Relaxed surfaces of Ti3Si5Al (Cmcm)

Miller indices refer to the conventional cell with roughly a = 3.6 Å, b = 13.5 Å, c = 10.7 Å. A slab's termination, or an adsorbate's site, needn't be the most stable one. Unless it was free, the lattice is the bulk crystal's, which may come from another functional.

A (010) slab (4 Al, 20 Si and 12 Ti atoms), relaxed in r2SCAN:
36
Lattice="3.5689 0 0 0 10.7705 0 0 0 26.6408" pbc="T T F"
Si 0 6.309 7.545
Si 0 9.847 7.545
Si 0 2.693 7.628
Ti 1.784 0.865 7.91
Ti 1.784 4.52 7.91
Ti 1.784 8.078 7.881
Si 0 0.877 9.934
Al 1.784 2.693 9.935
Si 0 4.508 9.934
Si 1.784 6.252 9.921
Si 1.784 9.903 9.921
Al 0 8.078 9.953
Ti 0 2.693 12.005
Ti 0 6.245 11.966
Ti 0 9.911 11.966
Si 1.784 8.078 12.453
Si 1.784 0.924 12.553
Si 1.784 4.461 12.553
Si 1.784 6.309 14.087
Si 1.784 9.847 14.087
Si 1.784 2.693 14.187
Ti 0 8.078 14.636
Ti 0 0.86 14.675
Ti 0 4.525 14.675
Si 1.784 0.867 16.719
Al 0 2.693 16.687
Si 1.784 4.518 16.719
Si 0 6.262 16.707
Al 1.784 8.078 16.706
Si 0 9.894 16.707
Ti 1.784 6.25 18.73
Ti 1.784 9.905 18.73
Ti 1.784 2.693 18.76
Si 0 8.078 19.013
Si 0 0.924 19.096
Si 0 4.462 19.096

A (133) slab (10 Al, 50 Si and 30 Ti atoms), relaxed in r2SCAN:
90
Lattice="8.6096 0 0 -1.9523 13.6498 0 0 0 23.8995" pbc="T T F"
Si 5.95 0.613 7.21
Si -0.329 5.145 7.322
Si 1.875 9.727 7.305
Al 2.623 5.092 7.431
Si 4.933 9.591 7.384
Si 1.613 2.745 7.451
Si 4.759 2.696 7.515
Si 7.02 7.193 7.521
Si 3.757 7.413 7.485
Si 0.554 11.743 7.501
Al 5.937 11.941 7.492
Ti 3.19 0.64 7.562
Si 0.449 0.652 7.591
Ti 5.51 5.179 7.6
Ti -0.913 9.663 7.588
Ti 7.429 2.698 7.685
Ti 3.205 11.893 7.695
Ti 1.026 7.35 7.79
Ti 3.2 3.46 9.635
Si 5.936 3.467 9.608
Ti 5.379 7.96 9.606
Si -0.54 8.09 9.628
Ti -1.038 12.589 9.635
Si 1.682 12.599 9.564
Si 7.933 1.092 9.737
Al 0.471 3.392 9.676
Si 2.696 7.901 9.691
Al 3.825 10.19 9.668
Ti 5.224 1.003 9.801
Si 1.569 5.695 9.756
Ti 1.049 10.148 9.809
Si 4.844 12.529 9.759
Si 2.424 1.022 9.919
Si 4.663 5.514 9.919
Ti 7.456 5.614 9.864
Si 6.765 10.126 9.87
Ti 0.921 1.724 11.84
Si 3.74 1.748 11.83
Ti 3.124 6.254 11.839
Si 5.895 6.355 11.824
Si -0.5 10.861 11.762
Si 0.406 6.182 11.944
Al 1.55 8.469 11.937
Si 2.641 10.781 11.942
Ti 5.343 10.863 11.873
Al 6.792 1.66 11.962
Si 7.937 3.946 11.956
Ti 1.048 12.916 12.026
Si 3.75 12.997 11.958
Si 2.448 3.774 12.075
Ti 5.219 3.875 12.06
Ti -1.188 8.405 12.059
Si 4.603 8.381 12.07
Si -1.719 12.918 12.137
Si 1.578 0.003 14.03
Ti 0.887 4.515 14.036
Si 3.68 4.615 13.981
Si 5.919 9.107 13.98
Si 6.774 4.434 14.144
Ti 3.119 9.126 14.098
Si 1.547 11.249 14.141
Ti 5.341 13.631 14.09
Si 5.647 2.228 14.209
Al -0.737 6.737 14.224
Si 0.41 9.037 14.162
Al 2.565 13.589 14.232
Si 0.273 2.039 14.272
Ti 2.964 2.169 14.294
Si 2.407 6.662 14.292
Ti 5.143 6.669 14.265
Ti -1.181 11.189 14.265
Si 4.709 11.179 14.335
Ti 7.317 2.779 16.11
Ti 0.914 7.431 16.214
Ti 3.185 11.886 16.204
Ti 0.646 0.466 16.312
Ti 2.833 4.949 16.299
Si -0.715 9.477 16.309
Ti 5.153 9.488 16.338
Si 4.585 2.716 16.414
Si 1.322 2.936 16.378
Si 3.584 7.433 16.384
Si 6.73 7.384 16.448
Al 0.453 11.837 16.408
Si 5.836 12.036 16.399
Si 3.41 0.538 16.515
Al 5.719 5.037 16.469
Si 6.468 0.402 16.594
Si 0.062 4.984 16.577
Si 2.393 9.515 16.69

A (001) slab (2 Al, 10 Si and 6 Ti atoms), relaxed in r2SCAN with the first 6 atoms held:
18
Lattice="3.5689 0 0 1.7844 6.7429 0 0 0 23.7021" pbc="T T F"
Si 1.784 0.866 10.967
Al 3.569 3.353 10.967
Ti 1.784 5.425 10.967
Si 3.569 5.97 12.735
Ti 3.569 1.346 12.798
Si 1.784 3.386 12.791
Si 1.784 0.558 7.29
Si 3.569 3.381 7.43
Ti 1.784 5.393 7.475
Ti 3.569 1.307 9.081
Si 1.784 3.372 9.09
Si 3.569 5.945 9.216
Ti 1.784 5.426 14.511
Si 1.784 0.743 14.587
Si 3.569 3.376 14.608
Ti 3.569 1.255 16.278
Si 3.569 5.981 16.418
Al 1.784 3.464 16.491

A (113) slab (10 Al, 50 Si and 30 Ti atoms), relaxed in r2SCAN with the first 30 atoms held:
90
Lattice="6.975 0 0 2.7391 14.9377 0 0 0 26.4154" pbc="T T F"
Si 1.904 0.323 11.562
Al 2.328 2.839 11.576
Si 2.817 5.344 11.603
Si 3.245 7.797 11.556
Al 3.734 10.302 11.583
Si 4.158 12.818 11.597
Si 8.178 12.041 12.325
Si 6.443 2.085 12.361
Si 7.265 7.1 12.362
Ti 8.249 9.474 12.444
Ti 9.189 14.422 12.425
Ti 7.363 4.515 12.474
Ti 3.875 1.277 13.202
Ti 4.761 6.235 13.172
Ti 5.674 11.266 13.222
Si 4.859 3.651 13.284
Si 5.681 8.666 13.285
Si 6.685 13.647 13.321
Si 2.332 5.406 14.044
Si 3.73 12.87 14.049
Al 1.415 0.449 14.064
Si 1.904 2.954 14.09
Al 2.821 7.911 14.07
Si 3.245 10.428 14.085
Si 6.352 4.709 14.85
Si 7.265 9.65 14.813
Si 8.269 14.632 14.849
Ti 7.336 7.083 14.932
Ti 8.276 12.032 14.912
Ti 6.45 2.125 14.962
Si 7.007 1.977 7.236
Si 1.317 6.825 7.349
Si 2.254 11.914 7.372
Ti 1.084 4.269 7.591
Ti 2.903 14.389 7.6
Ti 2.158 9.298 7.657
Si 5.581 3.575 8.22
Si 6.727 8.462 8.172
Si 7.467 13.429 8.183
Ti 4.777 1.104 8.397
Ti 5.836 6.134 8.379
Ti 6.757 11.008 8.359
Al 3.274 5.271 8.833
Al 4.662 12.718 8.847
Si 4.237 10.214 8.926
Si 2.291 0.309 8.97
Si 2.774 2.747 8.952
Si 3.77 7.757 9.001
Ti 7.287 1.913 9.936
Si 7.294 4.473 9.938
Si 8.194 9.491 9.949
Si 9.035 14.446 9.907
Ti 8.245 6.931 10.018
Ti 9.128 11.914 9.994
Ti 4.783 3.676 10.736
Ti 5.706 8.625 10.689
Ti 6.586 13.662 10.741
Si 5.728 6.053 10.848
Si 6.553 11.064 10.838
Si 4.797 1.119 10.88
Ti 3.865 3.833 15.677
Ti 4.773 8.871 15.723
Ti 5.737 13.829 15.71
Si 4.033 1.272 15.804
Si 4.845 6.292 15.818
Si 5.847 11.267 15.826
Si 0.997 0.554 16.549
Si 1.416 2.994 16.49
Al 1.891 5.495 16.547
Si 2.316 8.041 16.541
Si 2.83 10.465 16.503
Al 3.246 12.984 16.537
Ti 6.352 4.666 17.441
Ti 7.323 9.629 17.396
Ti 8.282 14.644 17.492
Si 6.379 7.23 17.641
Si 7.335 12.218 17.645
Si 5.448 2.283 17.69
Ti 2.935 1.446 18.04
Ti 3.797 6.51 18.126
Ti 4.804 11.398 18.097
Si 3.8 3.92 18.377
Si 4.781 8.891 18.425
Si 5.657 13.838 18.383
Si 0.584 0.649 18.895
Si 1.257 5.75 18.927
Si 1.846 8.103 18.887
Al 1.143 3.229 18.984
Al 2.326 10.678 18.955
Si 3.086 13.138 19.003
